Relaxed structures from a DFT study of the aqueous cleavage of the Si-H bond of Si(OH)-H on an edge of a ten-atom cage cut from silicon and capped with H, as on a (100) face (a cluster model of silicon) by OH⁻; 3 further explicit waters

They can include metastable forms and fragments. Learned potentials proposed many of the starting structures.

The reactants' complex (23 H, 5 O and 10 Si atoms, charge -1, singlet), relaxed in B3LYP-D4 in a continuum of water:
38
pbc="F F F"
O 0.609 2.044 0.95
Si 0.342 0.543 1.474
H 0.531 0.398 2.957
Si -1.863 -0.18 1.02
Si -2.233 -0.213 -1.297
Si -0.742 -1.706 -2.325
Si -1.111 -3.86 -1.47
Si -0.76 -3.862 0.85
Si -2.243 -2.343 1.849
Si 1.443 -3.188 1.295
Si 1.805 -1.02 0.471
Si 1.465 -1.064 -1.85
O 1.107 5.202 -0.672
O -1.176 3.614 -0.181
O 1.329 4.302 2.205
O 2.503 2.755 -0.734
H 1.795 2.412 -0.107
H -2.859 0.745 1.643
H -3.633 -0.624 -1.608
H -2.038 1.149 -1.873
H -0.965 -1.713 -3.801
H -2.504 -4.294 -1.771
H -0.187 -4.83 -2.124
H -0.994 -5.234 1.39
H -3.645 -2.769 1.577
H -2.052 -2.367 3.327
H 1.682 -3.227 2.766
H 2.392 -4.152 0.667
H 3.23 -0.649 0.73
H 2.406 -2.016 -2.509
H 1.72 0.282 -2.438
H 1.7 4.427 -0.797
H -1.508 3.162 -0.97
H -0.541 2.959 0.244
H 1.337 4.861 1.406
H 1.065 3.415 1.838
H 2.367 2.261 -1.556
H 0.225 4.777 -0.577

The products' complex (23 H, 5 O and 10 Si atoms, charge -1, singlet), relaxed in B3LYP-D4 in a continuum of water:
38
pbc="F F F"
O 2.242 1.081 1.32
Si 0.936 1.065 0.271
H -1.721 4.729 0.486
Si -0.933 0.92 1.713
Si -2.896 0.556 0.481
Si -2.72 -1.432 -0.755
Si -2.429 -3.217 0.741
Si -0.465 -2.895 1.986
Si -0.666 -0.888 3.186
Si 1.36 -2.783 0.515
Si 1.084 -0.971 -0.949
Si -0.865 -1.366 -2.191
O 0.895 2.315 -0.728
O 3.122 2.634 -2.066
O 4.528 1.202 -0.214
O -0.966 2.712 -2.561
H 3.121 1.088 0.864
H -1.1 2.165 2.523
H -3.165 1.698 -0.436
H -4.069 0.441 1.395
H -3.97 -1.648 -1.544
H -2.348 -4.501 -0.013
H -3.6 -3.31 1.658
H -0.289 -4.035 2.935
H -1.828 -0.999 4.115
H 0.549 -0.689 4.026
H 2.616 -2.621 1.303
H 1.468 -4.078 -0.218
H 2.244 -0.945 -1.893
H -0.787 -2.656 -2.935
H -1.064 -0.293 -3.208
H -1.315 4.139 0.229
H 3.344 3.576 -2.052
H 2.24 2.558 -1.573
H 4.721 0.337 -0.606
H 4.111 1.728 -0.946
H -1.114 1.861 -2.998
H -0.272 2.522 -1.861

An intermediate (23 H, 5 O and 10 Si atoms, charge -1, singlet), relaxed in B3LYP-D4 in a continuum of water:
38
pbc="F F F"
O -0.024 0.439 2.841
Si -0.031 1.476 1.478
H -0.917 2.686 1.378
Si -2.117 0.207 0.752
Si -2.114 -2.031 0.037
Si -0.679 -2.195 -1.808
Si -1.557 -0.953 -3.595
Si -1.864 1.271 -2.916
Si -3.226 1.304 -1.01
Si 0.23 2.142 -2.323
Si 1.182 0.995 -0.501
Si 1.374 -1.243 -1.196
O 1.299 2.405 2.236
O 0.772 -2.158 2.802
O 3.41 -1.588 2.339
O 3.618 1.139 2.993
H 1.512 3.216 1.752
H -3.151 0.226 1.851
H -3.453 -2.586 -0.333
H -1.58 -2.945 1.094
H -0.466 -3.608 -2.244
H -0.637 -1.018 -4.767
H -2.859 -1.539 -4.029
H -2.444 2.062 -4.044
H -3.483 2.736 -0.666
H -4.558 0.726 -1.365
H 0.088 3.591 -1.993
H 1.146 2.064 -3.499
H 2.593 1.499 -0.434
H 2.297 -1.281 -2.369
H 2.007 -2.085 -0.142
H 0.603 0.736 3.522
H 2.787 1.581 2.693
H 0.388 -1.247 2.75
H 3.572 -1.702 1.391
H 2.462 -1.846 2.46
H 3.516 0.195 2.738
H 0.302 -2.672 2.128
